Relaxed structures: Si0.6875Ge0.3125/Si0.375Ge0.625 on Si(001)

Each layer is strained to the substrate's lattice, and an alloy is one quasirandom cell.

A superlattice of the two layers (Ge44Si52), relaxed in r2SCAN:
96
Lattice="7.682 0 0 0 7.682 0 0 0 33.581" pbc="T T T"
Si 0.022 3.839 0.669
Si 3.813 3.869 0.652
Ge 3.835 7.646 0.691
Si 0.003 7.681 0.683
Ge 5.755 3.846 2.029
Si 1.922 3.859 2.044
Si 5.793 7.674 2.045
Si 1.886 7.663 2.066
Si 1.888 5.761 3.428
Ge 1.92 1.92 3.453
Ge 5.76 1.891 3.467
Ge 5.794 5.787 3.464
Ge 3.807 5.802 4.843
Si 0.002 1.936 4.862
Si 3.837 1.884 4.865
Si 0.032 5.745 4.853
Si 0.005 3.842 6.208
Ge 3.838 3.82 6.228
Ge 0.007 -0.001 6.257
Si 3.833 0.022 6.279
Ge 5.796 3.842 7.645
Si 1.94 0.006 7.656
Si 5.742 0.002 7.652
Ge 1.887 3.837 7.651
Si 1.914 1.896 9.029
Si 5.768 1.901 9.035
Si 1.917 5.788 9.024
Si 5.765 5.784 9.029
Si 0.009 1.905 10.393
Si 3.833 1.939 10.374
Si 3.837 5.746 10.37
Si 0.004 5.78 10.389
Si 0.031 3.841 11.724
Si 3.809 3.844 11.739
Si 0.005 0.003 11.77
Ge 3.838 7.681 11.769
Si 5.79 0.01 13.132
Ge 5.767 3.834 13.096
Si 1.913 3.862 13.128
Si 1.894 7.663 13.152
Ge 1.915 1.922 14.534
Si 1.893 5.762 14.514
Ge 5.794 5.782 14.52
Ge 5.769 1.902 14.562
Si 3.834 1.915 15.946
Si 0.023 5.765 15.927
Ge 3.821 5.77 15.92
Si 0.01 1.919 15.964
Si 3.855 0.02 17.321
Si 3.84 3.824 17.288
Si 0.006 3.854 17.283
Si 7.672 7.671 17.306
Si 5.766 0.015 18.681
Ge 5.763 3.826 18.681
Ge 1.924 3.871 18.688
Ge 1.921 7.654 18.71
Ge 1.914 1.93 20.119
Si 5.77 1.897 20.072
Si 1.946 5.753 20.135
Ge 5.738 5.788 20.111
Ge 3.881 1.922 21.505
Ge 7.643 1.924 21.527
Ge 0.025 5.757 21.532
Si 3.821 5.758 21.52
Ge 3.837 7.66 22.931
Ge 0.006 0.003 22.978
Ge 7.655 3.838 22.999
Ge 3.868 3.862 22.953
Ge 1.937 0.028 24.419
Ge 1.935 3.813 24.421
Si 5.747 3.848 24.397
Ge 5.748 7.673 24.395
Si 1.951 1.916 25.848
Ge 5.728 1.947 25.815
Ge 5.731 5.733 25.823
Ge 1.948 5.766 25.855
Ge 0.02 1.919 27.241
Si 3.822 1.921 27.244
Si 3.855 5.76 27.267
Ge 7.666 5.762 27.267
Si 3.87 0.004 28.611
Si 0.002 3.838 28.641
Si 3.838 3.836 28.6
Si 7.651 0.002 28.659
Si 5.748 0.027 30.026
Ge 5.753 3.808 30.015
Ge 1.929 3.871 30.019
Ge 1.932 7.649 30.006
Ge 1.923 1.914 31.427
Si 5.755 1.898 31.429
Ge 5.733 5.78 31.431
Si 1.945 5.764 31.45
Si 3.816 5.745 32.84
Ge 3.86 1.933 32.855
Ge 7.66 1.914 32.854
Ge 0.023 5.765 32.853
